Relaxed surfaces of ZnSiB2O6 (R-3)

Miller indices refer to the conventional cell with roughly a = 4.5 Å, c = 14.0 Å. A slab's termination, or an adsorbate's site, needn't be the most stable one. Unless it was free, the lattice is the bulk crystal's, which may come from another functional.

A (10-14) slab (8 B, 24 O, 4 Si and 4 Zn atoms), relaxed in r2SCAN:
40
Lattice="4.4994 0 0 0 6.9996 0 0 0 23.644" pbc="T T F"
O 3.915 6.095 7.027
O 0.904 2.646 7.259
B 4.448 0.121 7.66
O 1.358 0.315 7.756
O 3.16 3.312 7.794
B 0.041 3.44 7.94
Zn 2.346 5.384 7.914
Si 2.171 1.849 8.07
O 3.651 1.006 8.448
O 0.57 4.384 8.83
O 1.681 2.08 9.683
O 3.064 5.55 9.882
Zn 4.45 1.166 10.479
B 2.249 3.073 10.466
O 3.614 3.15 10.522
Si 0.01 4.708 10.485
O 0.885 6.273 10.486
B 2.251 6.356 10.639
O 1.441 3.894 11.192
O 2.803 0.308 11.46
O 3.946 5.014 12.184
O 0.809 1.428 12.452
B 4.498 5.966 13.005
O 3.135 2.173 13.122
Si 2.24 0.614 13.159
B 0.001 2.25 13.178
Zn 2.299 4.156 13.165
O 1.364 6.049 13.158
O 3.685 6.772 13.762
O 0.569 3.243 13.961
O 1.68 0.939 14.814
O 3.098 4.317 15.196
Si 0.079 3.473 15.574
B 2.209 1.882 15.704
Zn 4.403 6.938 15.73
O 3.59 2.01 15.85
O 0.891 5.008 15.887
B 2.301 5.201 15.984
O 1.345 2.676 16.385
O 2.834 6.227 16.617

A (10-17) slab (24 B, 72 O, 12 Si and 12 Zn atoms), relaxed in r2SCAN:
120
Lattice="4.4994 0 0 0 20.4615 0 0 0 24.6591" pbc="T T F"
O 1.205 19.205 6.338
O 3.15 17.886 6.827
O 0.842 7.31 6.995
B 2.311 18.971 7.021
O 3.123 8.004 7.305
Zn 0.08 20.283 7.283
B 4.466 8.264 7.431
O 1.04 14.135 7.605
O 3.921 3.873 7.653
O 0.834 16.532 7.713
B 1.554 15.327 7.753
Si 2.139 6.835 7.945
Si 3.788 16.886 7.914
B 4.433 5.04 8.04
O 2.918 15.532 8.035
O 2.82 19.918 7.959
O 1.341 5.239 8.081
O 0.421 9.401 8.057
O 3.615 6.024 8.643
O 0.839 0.82 8.736
Zn 2.349 3.647 8.768
O 3.049 10.925 8.804
Zn 4.372 13.415 8.843
O 3.144 1.595 9.202
O 0.84 11.699 9.208
B 4.496 1.789 9.304
B 2.199 11.829 9.269
O 3.752 17.662 9.415
O 1.633 7.442 9.473
Si 4.435 10.165 9.457
Si 2.249 0.129 9.585
O 2.712 13.038 9.832
O 1.266 18.955 9.792
O 0.576 2.848 9.905
B 2.172 8.625 9.937
B 4.405 18.852 9.861
O 3.527 8.728 10.045
Zn 4.401 6.855 10.428
O 1.353 9.599 10.439
O 3.619 19.828 10.371
O 0.782 14.442 10.595
O 3.051 4.174 10.65
Zn 2.23 17.221 10.784
O 0.876 5.041 11.044
O 3.105 15.289 11.015
O 1.677 0.743 11.136
B 4.472 15.406 11.119
B 2.238 5.161 11.155
O 3.891 10.953 11.214
Si 2.208 13.736 11.372
Si 0.005 3.53 11.451
B 2.237 1.888 11.725
O 2.798 6.304 11.674
B 4.448 12.07 11.705
O 0.537 16.547 11.667
O 3.606 1.996 11.813
O 1.315 12.256 11.836
Zn 2.211 10.299 12.18
O 3.645 13.098 12.211
O 1.427 2.845 12.267
O 0.823 7.702 12.392
O 3.104 17.91 12.448
Zn 0.039 0.248 12.479
O 3.143 8.551 12.847
O 0.935 18.752 12.823
B 0.013 8.659 12.935
O 3.951 4.243 12.985
O 1.712 14.462 12.992
B 2.301 18.938 12.955
Si 2.244 7.017 13.208
Si 0.041 17.272 13.287
O 2.858 20.055 13.445
B 0.011 5.386 13.504
O 0.573 9.804 13.523
B 2.277 15.602 13.54
O 1.374 5.506 13.615
O 3.644 15.72 13.644
Zn 0.02 13.788 13.875
O 3.698 6.373 14.009
O 1.467 16.566 14.064
O 0.897 0.948 14.22
Zn 2.349 3.692 14.231
O 3.13 11.18 14.288
O 3.222 1.819 14.614
B 0.078 1.922 14.722
O 1.674 7.699 14.754
B 2.344 12.157 14.798
O 4.037 17.97 14.827
O 0.983 12.053 14.867
Si 0 10.418 15.074
Si 2.315 0.382 15.202
O 0.617 3.105 15.186
O 2.997 13.347 15.244
B 2.254 8.758 15.356
B 0.051 19.179 15.39
O 3.605 8.952 15.457
O 1.41 19.309 15.451
Zn 2.377 17.594 15.816
Zn 4.4 6.899 15.891
O 1.41 9.727 15.923
O 3.7 20.084 15.856
O 3.134 4.523 16.017
O 1.829 1.146 16.602
O 0.909 5.308 16.578
B 2.316 5.507 16.619
O 3.831 15.476 16.624
Si 0.111 3.712 16.714
O 3.929 11.09 16.7
Si 2.962 14.122 16.745
O 1.416 14.476 16.946
B 0.696 15.681 16.907
O 2.828 6.674 17.006
O 1.21 16.874 17.054
B 2.283 2.283 17.228
O 3.626 2.543 17.354
Zn 2.169 10.726 17.376
B 4.438 12.038 17.639
O 1.407 3.237 17.664
O 3.599 13.122 17.832
O 1.045 11.804 18.322

A (0001) slab (12 B, 36 O, 6 Si and 6 Zn atoms), relaxed in r2SCAN:
60
Lattice="4.4994 0 0 0 7.7933 0 0 0 28.0118" pbc="T T F"
Zn 4.496 0.024 7.695
O 3.622 1.58 8.184
O 3.601 6.26 8.202
O 1.799 7.736 8.15
O 1.33 2.382 8.278
B 0.013 2.673 8.276
O 3.966 3.877 8.337
O 1.401 5.394 8.322
B 2.238 6.41 8.265
Si 2.232 1.377 9.304
Si 0.024 5.133 9.316
O 3.117 0.157 10.298
B 2.268 3.909 10.335
B 4.483 0.003 10.372
O 0.8 1.104 10.357
O 2.815 2.643 10.371
O 0.908 4.049 10.421
O 3.077 5.018 10.382
O 0.538 6.548 10.367
Zn 2.238 6.478 11.649
Zn 0.01 2.618 11.666
O 3.619 1.147 12.945
O 1.442 0.184 12.954
B 2.252 1.296 12.981
O 1.696 2.553 12.957
O 3.686 4.089 12.962
O 1.364 5.053 12.969
B 4.497 5.198 12.99
O 3.941 6.456 12.961
Si 0 0 14.006
Si 2.25 3.897 14.006
B 0.003 2.595 15.021
O 3.136 2.74 15.042
O 0.813 3.704 15.05
B 2.248 6.497 15.031
O 0.559 1.338 15.051
O 2.804 5.24 15.054
O 0.88 6.646 15.066
O 3.058 7.609 15.058
Zn 4.489 5.175 16.346
Zn 2.261 1.315 16.363
O 3.962 1.245 17.645
O 1.422 2.775 17.63
O 3.592 3.744 17.59
O 1.685 5.15 17.64
B 0.016 7.791 17.64
B 2.231 3.884 17.677
O 3.7 6.689 17.654
O 1.382 7.637 17.713
Si 4.476 2.66 18.696
Si 2.268 6.416 18.708
B 2.262 1.383 19.746
O 3.098 2.4 19.69
O 0.533 3.916 19.675
B 4.487 5.121 19.736
O 3.169 5.411 19.734
O 0.899 1.533 19.809
O 0.878 6.213 19.828
O 2.7 0.058 19.861
Zn 0.003 7.769 20.317

A (01-12) slab (8 B, 24 O, 4 Si and 4 Zn atoms), relaxed in r2SCAN:
40
Lattice="4.4994 0 0 0 5.3619 0 0 0 29.6539" pbc="T T F"
O 1.336 4.354 8.345
O 3.908 0.546 8.457
B 0.009 4.716 8.54
O 3.66 3.651 8.976
Zn 4.496 1.923 9.527
Si 2.219 4.195 9.745
O 1.724 2.633 10.321
O 0.941 5.125 10.53
O 3.18 4.688 11.185
B 0.047 4.583 11.387
B 2.261 2.082 11.489
O 3.623 2.058 11.595
O 1.449 1.572 12.461
O 0.552 3.943 12.498
Si 4.497 2.385 13.129
Zn 2.259 5.057 13.119
O 3.944 0.817 13.777
O 3.055 3.206 13.808
O 0.878 2.731 14.653
B 2.244 2.642 14.763
B 0.006 0.229 14.891
O 1.372 0.14 15.001
O 3.694 5.026 15.846
O 2.805 2.054 15.876
Si 2.252 0.486 16.525
Zn 4.49 3.176 16.535
O 0.801 1.298 17.193
O 1.698 4.29 17.156
O 3.126 0.812 18.058
B 4.488 0.789 18.165
B 2.203 3.65 18.267
O 3.569 3.545 18.468
O 1.309 3.108 19.123
O 0.525 0.238 19.333
Si 0.031 4.038 19.909
Zn 2.253 0.948 20.127
O 3.089 4.581 20.678
B 2.241 3.516 21.114
O 2.841 2.324 21.197
O 0.914 3.878 21.309
